Relaxed structures from a DFT study of Ge on Mo's site at the 1/2⟨111⟩ edge dislocation in Mo (Im-3m)

They can include metastable forms and reference structures, such as a clean host or a free molecule. Learned potentials proposed many of the starting structures, and made any amorphous part.

The defect in the dipole's cell (GeMo608), relaxed in PBEsol with the first 430 atoms held:
609
Lattice="39.4671 0 0 0.48 30.9928 -2.5555 0 0 7.6665" pbc="T T T"
Mo 0.737 15.525 -1.279
Mo 19.166 15.548 -1.276
Mo 3.352 15.666 -1.283
Mo 16.553 15.688 -1.271
Mo 5.978 15.79 -1.285
Mo 13.926 15.808 -1.269
Mo 8.623 15.868 -1.281
Mo 11.278 15.875 -1.274
Mo 19.305 20.083 -1.265
Mo 3.249 20.169 -1.292
Mo 16.651 20.191 -1.264
Mo 5.921 20.255 -1.288
Mo 8.605 20.305 -1.281
Mo 11.294 20.31 -1.274
Mo 13.979 20.27 -1.267
Mo 3.116 24.606 -1.279
Mo 16.776 24.633 -1.279
Mo 5.853 24.684 -1.278
Mo 8.585 24.732 -1.278
Mo 11.314 24.739 -1.277
Mo 14.043 24.704 -1.277
Mo 19.711 28.874 -1.284
Mo 2.982 28.958 -1.275
Mo 16.897 29.002 -1.282
Mo 5.782 29.067 -1.276
Mo 8.563 29.141 -1.276
Mo 14.105 29.103 -1.283
Mo 11.332 29.156 -1.281
Mo 7.921 9.15 -0.061
Mo 0.536 0.027 -0.001
Mo 17.433 0.123 -0.001
Mo 3.369 0.162 -0.002
Mo 6.193 0.287 -0.003
Mo 14.602 0.259 -0.001
Mo 8.998 0.365 -0.001
Mo 11.792 0.355 -0.001
Mo 26 4.092 0.002
Mo 28.751 4.053 -0.001
Mo 31.499 4.063 -0.003
Mo 34.255 4.121 -0.004
Mo 23.237 4.174 0.003
Mo 37.024 4.211 -0.005
Mo 0.342 4.321 -0.009
Mo 20.457 4.281 0.006
Mo 3.151 4.448 -0.015
Mo 17.654 4.41 0.012
Mo 6.005 4.602 -0.018
Mo 14.806 4.567 0.015
Mo 11.882 4.737 0
Mo 8.942 4.756 -0.001
Mo 26.061 8.509 -0.007
Mo 28.769 8.474 -0.003
Mo 31.477 8.481 0.001
Mo 34.185 8.527 0.005
Mo 23.36 8.578 -0.009
Mo 36.887 8.604 0.007
Mo 20.668 8.673 -0.008
Mo 39.581 8.703 0.005
Mo 2.783 8.817 0
Mo 17.996 8.785 -0.003
Mo 15.368 8.926 0.015
Mo 5.402 8.957 -0.021
Mo 10.372 9.237 0.008
Mo 28.786 12.909 -0.006
Mo 31.459 12.915 0.003
Mo 26.12 12.958 -0.013
Mo 34.122 12.977 0.009
Mo 23.472 13.054 -0.015
Mo 36.768 13.08 0.011
Mo 20.845 13.179 -0.012
Mo 39.395 13.207 0.009
Mo 2.541 13.349 0.006
Mo 18.233 13.32 -0.008
Mo 5.145 13.5 0.004
Mo 15.631 13.474 -0.004
Mo 7.76 13.626 0.002
Mo 13.021 13.609 -0.001
Mo 10.391 13.67 0
Mo 20.969 17.727 0.007
Mo 39.271 17.75 -0.011
Mo 2.426 17.883 -0.013
Mo 18.353 17.864 0.012
Mo 5.066 17.995 -0.012
Mo 15.719 17.981 0.014
Mo 7.724 18.072 -0.007
Mo 10.396 18.096 0.002
Mo 13.065 18.064 0.01
Mo 2.286 22.367 -0.008
Mo 15.813 22.448 0.007
Mo 18.508 22.36 0.006
Mo 4.986 22.452 -0.007
Mo 7.693 22.509 -0.004
Mo 10.401 22.529 0.001
Mo 13.109 22.507 0.004
Mo 2.124 26.756 0.004
Mo 18.688 26.756 -0.007
Mo 4.898 26.854 0.002
Mo 7.657 26.924 0.001
Mo 10.407 26.95 0
Mo 13.156 26.926 -0.003
Mo 15.914 26.857 -0.004
Mo 21.696 30.924 -0.001
Mo 12.836 9.119 0.058
Mo 4.847 6.682 1.25
Mo 7.726 6.818 1.226
Mo 22.242 2.038 1.281
Mo 36.157 2.006 1.274
Mo 38.969 2.127 1.272
Mo 19.421 2.17 1.283
Mo 2.33 2.26 1.269
Mo 16.58 2.319 1.285
Mo 5.179 2.408 1.269
Mo 8.033 2.543 1.271
Mo 13.721 2.477 1.281
Mo 10.875 2.571 1.279
Mo 25.12 6.316 1.276
Mo 27.85 6.268 1.276
Mo 30.578 6.262 1.276
Mo 33.309 6.298 1.277
Mo 22.385 6.396 1.278
Mo 36.044 6.367 1.277
Mo 19.643 6.496 1.283
Mo 38.785 6.46 1.275
Mo 2.066 6.567 1.267
Mo 16.886 6.612 1.296
Mo 14.068 6.742 1.31
Mo 11.056 6.852 1.3
Mo 27.882 10.699 1.27
Mo 30.571 10.69 1.277
Mo 33.258 10.725 1.284
Mo 22.534 10.842 1.262
Mo 25.2 10.752 1.264
Mo 35.934 10.801 1.29
Mo 38.594 10.906 1.29
Mo 1.764 11.03 1.288
Mo 19.887 10.957 1.265
Mo 17.268 11.093 1.27
Mo 4.369 11.178 1.281
Mo 14.681 11.264 1.281
Mo 6.945 11.353 1.271
Mo 12.107 11.42 1.286
Mo 9.524 11.462 1.274
Mo 22.646 15.356 1.27
Mo 38.463 15.43 1.279
Mo 20.036 15.499 1.276
Mo 1.608 15.573 1.275
Mo 17.425 15.642 1.284
Mo 4.225 15.71 1.271
Mo 6.857 15.822 1.271
Mo 14.804 15.772 1.287
Mo 9.509 15.879 1.276
Mo 12.163 15.86 1.284
Mo 20.184 20.042 1.288
Mo 1.477 20.097 1.264
Mo 4.138 20.201 1.263
Mo 14.872 20.248 1.29
Mo 17.538 20.157 1.291
Mo 6.814 20.276 1.27
Mo 9.502 20.311 1.276
Mo 12.19 20.302 1.284
Mo 4.029 24.635 1.277
Mo 17.689 24.604 1.276
Mo 6.765 24.704 1.276
Mo 9.495 24.739 1.278
Mo 12.223 24.732 1.278
Mo 14.953 24.684 1.278
Mo 1.106 28.876 1.282
Mo 3.917 28.997 1.28
Mo 17.833 28.961 1.272
Mo 6.712 29.097 1.28
Mo 12.255 29.145 1.275
Mo 15.033 29.074 1.272
Mo 9.486 29.154 1.278
Mo 37.95 4.246 2.55
Mo 1.275 4.361 2.545
Mo 4.096 4.495 2.539
Mo 6.971 4.659 2.537
Mo 26.964 8.493 2.55
Mo 21.564 8.639 2.547
Mo 24.26 8.552 2.547
Mo 6.254 9.014 2.521
Mo 8.748 9.203 2.507
Mo 27.007 12.936 2.544
Mo 24.353 13.019 2.54
Mo 21.718 13.135 2.542
Mo 19.102 13.271 2.546
Mo 0.676 17.796 2.544
Mo 3.303 17.923 2.542
Mo 5.95 18.025 2.544
Mo 3.185 22.398 2.547
Mo 5.887 22.475 2.549
Mo 19.617 26.718 2.547
Mo 1.48 0.072 2.554
Mo 18.378 0.075 2.554
Mo 4.312 0.206 2.554
Mo 15.544 0.216 2.554
Mo 7.13 0.321 2.553
Mo 12.727 0.331 2.556
Mo 9.93 0.373 2.554
Mo 24.16 4.143 2.558
Mo 26.917 4.074 2.557
Mo 29.666 4.051 2.554
Mo 32.417 4.078 2.552
Mo 35.176 4.148 2.552
Mo 21.386 4.243 2.561
Mo 18.592 4.365 2.566
Mo 15.761 4.51 2.57
Mo 12.871 4.684 2.567
Mo 9.923 4.78 2.555
Mo 29.671 8.472 2.554
Mo 32.38 8.492 2.558
Mo 35.087 8.55 2.561
Mo 37.787 8.635 2.562
Mo 1.008 8.739 2.56
Mo 18.882 8.746 2.551
Mo 3.665 8.86 2.552
Mo 16.235 8.876 2.562
Mo 13.665 9.045 2.599
Mo 11.18 9.222 2.593
Mo 29.677 12.905 2.552
Mo 32.348 12.93 2.561
Mo 35.006 13.008 2.566
Mo 37.646 13.12 2.566
Mo 0.801 13.253 2.564
Mo 3.409 13.399 2.561
Mo 16.498 13.422 2.551
Mo 6.015 13.547 2.559
Mo 13.892 13.569 2.553
Mo 8.635 13.652 2.557
Mo 11.269 13.661 2.556
Mo 19.227 17.82 2.566
Mo 16.6 17.945 2.569
Mo 13.952 18.041 2.567
Mo 8.614 18.086 2.55
Mo 11.287 18.092 2.56
Mo 19.405 22.326 2.561
Mo 16.712 22.421 2.562
Mo 8.596 22.52 2.553
Mo 11.304 22.526 2.557
Mo 14.012 22.491 2.56
Mo 3.05 26.791 2.558
Mo 16.837 26.826 2.55
Mo 5.819 26.882 2.557
Mo 8.574 26.938 2.556
Mo 11.323 26.948 2.554
Mo 14.074 26.907 2.552
Mo 39.539 30.976 2.555
Mo 23.177 1.997 3.836
Mo 37.092 2.045 3.829
Mo 20.364 2.124 3.837
Mo 0.443 2.17 3.827
Mo 3.277 2.308 3.824
Mo 17.53 2.267 3.84
Mo 14.674 2.425 3.839
Mo 6.132 2.458 3.825
Mo 8.98 2.568 3.826
Mo 11.822 2.555 3.837
Mo 26.031 6.296 3.831
Mo 28.759 6.262 3.831
Mo 31.488 6.269 3.831
Mo 34.22 6.318 3.832
Mo 23.297 6.366 3.832
Mo 36.957 6.397 3.832
Mo 0.233 6.494 3.828
Mo 20.558 6.461 3.835
Mo 2.987 6.605 3.816
Mo 17.809 6.572 3.845
Mo 5.788 6.724 3.801
Mo 8.73 6.847 3.791
Mo 26.093 10.73 3.821
Mo 28.778 10.691 3.827
Mo 31.467 10.697 3.834
Mo 34.152 10.747 3.842
Mo 23.421 10.809 3.817
Mo 36.823 10.834 3.845
Mo 20.767 10.916 3.819
Mo 39.476 10.945 3.845
Mo 18.138 11.045 3.824
Mo 2.636 11.076 3.842
Mo 5.231 11.236 3.833
Mo 15.54 11.203 3.832
Mo 7.805 11.399 3.826
Mo 12.967 11.376 3.841
Mo 10.387 11.468 3.835
Mo 23.518 15.311 3.824
Mo 36.719 15.337 3.837
Mo 20.905 15.451 3.829
Mo 39.334 15.478 3.833
Mo 2.48 15.62 3.828
Mo 18.296 15.595 3.837
Mo 15.679 15.732 3.841
Mo 5.101 15.752 3.825
Mo 7.739 15.848 3.828
Mo 13.045 15.837 3.841
Mo 10.394 15.881 3.835
Mo 2.362 20.134 3.819
Mo 18.423 20.121 3.846
Mo 5.028 20.23 3.821
Mo 15.762 20.221 3.846
Mo 7.709 20.293 3.827
Mo 10.398 20.313 3.834
Mo 13.085 20.288 3.841
Mo 2.202 24.575 3.833
Mo 18.602 24.572 3.83
Mo 4.942 24.661 3.832
Mo 7.675 24.72 3.832
Mo 10.405 24.741 3.833
Mo 13.133 24.72 3.833
Mo 15.864 24.66 3.832
Mo 2.045 28.918 3.836
Mo 18.771 28.919 3.827
Mo 4.851 29.034 3.835
Mo 15.964 29.04 3.828
Mo 7.638 29.122 3.835
Mo 13.179 29.128 3.829
Mo 10.409 29.159 3.832
Mo 15.018 6.695 3.86
Mo 12.106 6.833 3.881
Mo 19.324 0.027 5.11
Mo 2.425 0.117 5.11
Mo 5.254 0.248 5.109
Mo 16.488 0.17 5.109
Mo 8.065 0.348 5.109
Mo 13.663 0.298 5.111
Mo 10.86 0.369 5.109
Mo 25.081 4.116 5.113
Mo 27.834 4.061 5.111
Mo 30.582 4.054 5.108
Mo 33.335 4.097 5.107
Mo 22.313 4.207 5.115
Mo 36.099 4.179 5.106
Mo 19.526 4.322 5.119
Mo 38.878 4.283 5.103
Mo 2.211 4.403 5.099
Mo 5.047 4.546 5.093
Mo 16.71 4.458 5.126
Mo 13.843 4.626 5.127
Mo 7.948 4.712 5.099
Mo 10.895 4.772 5.108
Mo 25.16 8.528 5.103
Mo 27.866 8.482 5.106
Mo 30.574 8.474 5.11
Mo 33.283 8.508 5.114
Mo 22.462 8.607 5.102
Mo 35.988 8.576 5.117
Mo 19.774 8.708 5.104
Mo 38.685 8.668 5.117
Mo 1.898 8.776 5.114
Mo 17.114 8.829 5.112
Mo 4.54 8.907 5.101
Mo 14.512 8.981 5.139
Mo 7.095 9.082 5.061
Mo 9.574 9.234 5.087
Mo 27.895 12.919 5.101
Mo 30.568 12.907 5.111
Mo 25.235 12.986 5.096
Mo 33.236 12.951 5.118
Mo 35.888 13.042 5.121
Mo 22.594 13.093 5.096
Mo 19.972 13.224 5.099
Mo 38.521 13.163 5.121
Mo 1.672 13.3 5.119
Mo 4.277 13.45 5.115
Mo 17.365 13.37 5.104
Mo 14.762 13.523 5.107
Mo 6.886 13.59 5.114
Mo 12.146 13.64 5.111
Mo 9.513 13.667 5.112
Mo 1.55 17.84 5.099
Mo 20.099 17.774 5.12
Mo 17.478 17.906 5.124
Mo 4.184 17.96 5.098
Mo 14.837 18.013 5.123
Mo 6.836 18.051 5.101
Mo 9.504 18.094 5.109
Mo 12.177 18.081 5.118
Mo 4.085 22.426 5.103
Mo 17.611 22.392 5.118
Mo 6.79 22.494 5.105
Mo 9.499 22.527 5.11
Mo 12.207 22.519 5.113
Mo 14.913 22.471 5.117
Mo 3.974 26.824 5.113
Mo 17.761 26.792 5.105
Mo 6.739 26.905 5.112
Mo 9.491 26.947 5.111
Mo 12.239 26.94 5.108
Mo 14.993 26.884 5.107
Mo 20.75 30.972 5.11
Mo 12.011 9.179 5.168
Mo 6.746 6.771 6.35
Mo 21.304 2.08 6.392
Mo 38.03 2.085 6.383
Mo 1.385 2.214 6.382
Mo 18.477 2.218 6.394
Mo 4.227 2.357 6.38
Mo 15.628 2.372 6.396
Mo 7.084 2.505 6.384
Mo 12.77 2.521 6.391
Mo 9.927 2.575 6.386
Mo 24.209 6.34 6.387
Mo 26.94 6.28 6.386
Mo 29.668 6.26 6.387
Mo 32.398 6.281 6.387
Mo 35.132 6.341 6.387
Mo 21.472 6.427 6.389
Mo 37.871 6.428 6.387
Mo 1.149 6.53 6.381
Mo 18.727 6.533 6.397
Mo 3.913 6.644 6.367
Mo 15.956 6.653 6.412
Mo 13.098 6.794 6.433
Mo 9.837 6.851 6.375
Mo 26.987 10.712 6.378
Mo 29.674 10.688 6.385
Mo 32.363 10.709 6.392
Mo 24.31 10.779 6.374
Mo 35.044 10.772 6.399
Mo 21.649 10.878 6.373
Mo 37.71 10.868 6.401
Mo 0.888 10.987 6.401
Mo 19.011 11 6.377
Mo 3.505 11.125 6.396
Mo 16.403 11.146 6.383
Mo 6.089 11.297 6.385
Mo 13.826 11.325 6.396
Mo 8.665 11.438 6.381
Mo 11.248 11.452 6.396
Mo 21.775 15.403 6.383
Mo 37.592 15.383 6.391
Mo 29.693 19.549 -1.283
Mo 27.111 19.632 -1.287
Mo 32.261 19.615 -1.275
Mo 24.532 19.795 -1.275
Mo 34.846 19.758 -1.279
Mo 37.442 19.922 -1.289
Mo 21.933 19.951 -1.268
Mo 0.598 20.057 -1.292
Mo 31.345 24.148 -1.262
Mo 27.926 24.158 -1.318
Mo 25.041 24.302 -1.297
Mo 22.261 24.427 -1.293
Mo 37.091 24.395 -1.267
Mo 19.514 24.537 -1.281
Mo 39.841 24.509 -1.276
Mo 28.244 28.447 -1.283
Mo 31.092 28.427 -1.273
Mo 33.929 28.528 -1.279
Mo 25.396 28.579 -1.284
Mo 22.542 28.733 -1.286
Mo 36.796 28.694 -1.272
Mo 39.63 28.832 -1.274
Mo 34.285 24.266 -1.247
Mo 28.804 17.349 -0.001
Mo 26.184 17.436 0.004
Mo 31.437 17.356 -0.002
Mo 34.055 17.455 -0.007
Mo 23.575 17.576 0.004
Mo 36.664 17.6 -0.007
Mo 28.894 21.786 -0.028
Mo 31.338 21.797 0.033
Mo 26.4 21.948 -0.032
Mo 33.837 21.972 0.024
Mo 23.832 22.121 -0.004
Mo 36.417 22.137 -0.002
Mo 21.188 22.251 0.004
Mo 39.069 22.263 -0.008
Mo 30.144 26.214 -0.004
Mo 27.186 26.315 -0.016
Mo 33.1 26.328 0.013
Mo 24.305 26.493 -0.013
Mo 35.976 26.505 0.009
Mo 21.48 26.635 -0.011
Mo 38.799 26.642 0.007
Mo 30.143 30.62 -0.002
Mo 27.345 30.673 0.001
Mo 32.943 30.679 -0.004
Mo 24.53 30.785 0
Mo 35.76 30.794 -0.003
Mo 38.595 30.93 -0.001
Mo 25.994 24.253 1.241
Mo 30.587 1.847 1.274
Mo 25.04 1.928 1.28
Mo 27.82 1.855 1.279
Mo 33.36 1.901 1.273
Mo 27.911 15.142 1.272
Mo 30.563 15.128 1.276
Mo 25.27 15.229 1.267
Mo 33.212 15.181 1.283
Mo 35.846 15.291 1.283
Mo 27.978 19.601 1.273
Mo 30.546 19.553 1.282
Mo 25.394 19.735 1.275
Mo 33.128 19.651 1.284
Mo 35.709 19.817 1.271
Mo 22.803 19.902 1.285
Mo 38.312 19.97 1.264
Mo 28.968 24.151 1.261
Mo 32.358 24.168 1.317
Mo 35.231 24.314 1.292
Mo 23.18 24.385 1.262
Mo 38.008 24.436 1.287
Mo 1.29 24.542 1.277
Mo 20.43 24.503 1.272
Mo 29.193 28.424 1.269
Mo 26.357 28.517 1.275
Mo 32.043 28.457 1.277
Mo 34.891 28.591 1.28
Mo 23.49 28.684 1.269
Mo 37.742 28.742 1.282
Mo 20.653 28.829 1.271
Mo 34.926 17.5 2.548
Mo 37.533 17.65 2.547
Mo 27.231 21.885 2.509
Mo 24.697 22.068 2.543
Mo 0.494 22.299 2.547
Mo 31.147 26.265 2.521
Mo 25.252 26.439 2.536
Mo 22.419 26.589 2.544
Mo 29.682 17.342 2.555
Mo 27.056 17.398 2.556
Mo 32.31 17.38 2.552
Mo 24.442 17.524 2.559
Mo 21.839 17.678 2.562
Mo 32.186 21.82 2.589
Mo 29.709 21.857 2.575
Mo 34.691 22.032 2.568
Mo 22.074 22.213 2.559
Mo 37.296 22.184 2.551
Mo 28.17 26.261 2.56
Mo 34.072 26.394 2.566
Mo 36.923 26.553 2.565
Mo 39.732 26.682 2.561
Mo 28.282 30.644 2.554
Mo 31.074 30.63 2.553
Mo 25.469 30.741 2.555
Mo 33.878 30.71 2.554
Mo 36.705 30.84 2.553
Mo 22.64 30.877 2.556
Mo 28.744 1.845 3.834
Mo 25.971 1.894 3.835
Mo 31.51 1.858 3.829
Mo 34.292 1.934 3.829
Mo 28.795 15.129 3.827
Mo 31.447 15.136 3.835
Mo 26.148 15.195 3.825
Mo 34.092 15.213 3.838
Mo 28.833 19.573 3.821
Mo 31.407 19.582 3.844
Mo 26.247 19.671 3.826
Mo 33.993 19.69 3.836
Mo 23.669 19.85 3.837
Mo 36.574 19.871 3.825
Mo 21.06 19.997 3.844
Mo 39.188 20.015 3.819
Mo 26.916 24.2 3.792
Ge 30.178 24.179 3.823
Mo 24.12 24.347 3.81
Mo 21.342 24.465 3.826
Mo 38.928 24.473 3.836
Mo 30.142 28.424 3.832
Mo 27.297 28.483 3.825
Mo 32.989 28.492 3.837
Mo 24.442 28.63 3.826
Mo 35.844 28.642 3.837
Mo 21.595 28.782 3.826
Mo 38.688 28.788 3.837
Mo 33.366 24.211 3.868
Mo 36.153 24.357 3.851
Mo 30.559 17.345 5.108
Mo 27.93 17.368 5.111
Mo 33.184 17.413 5.107
Mo 25.314 17.479 5.114
Mo 35.797 17.547 5.104
Mo 22.707 17.626 5.116
Mo 38.402 17.701 5.102
Mo 28.051 21.803 5.078
Mo 30.522 21.86 5.099
Mo 25.553 22.013 5.091
Mo 35.551 22.084 5.117
Mo 22.957 22.169 5.111
Mo 38.182 22.226 5.103
Mo 1.391 22.334 5.103
Mo 20.297 22.289 5.117
Mo 29.143 26.253 5.138
Mo 32.117 26.269 5.104
Mo 26.213 26.38 5.096
Mo 23.357 26.542 5.097
Mo 35.03 26.453 5.126
Mo 37.86 26.597 5.118
Mo 1.196 26.721 5.115
Mo 20.546 26.677 5.101
Mo 29.213 30.627 5.11
Mo 32.006 30.649 5.109
Mo 26.412 30.701 5.11
Mo 34.82 30.75 5.109
Mo 23.585 30.832 5.111
Mo 37.649 30.884 5.109
Mo 33.008 21.904 5.153
Mo 29.665 1.841 6.387
Mo 26.895 1.873 6.391
Mo 32.436 1.878 6.384
Mo 24.111 1.96 6.391
Mo 35.222 1.967 6.385
Mo 29.679 15.125 6.386
Mo 27.029 15.166 6.38
Mo 32.331 15.154 6.391
Mo 24.394 15.267 6.38
Mo 34.97 15.25 6.395
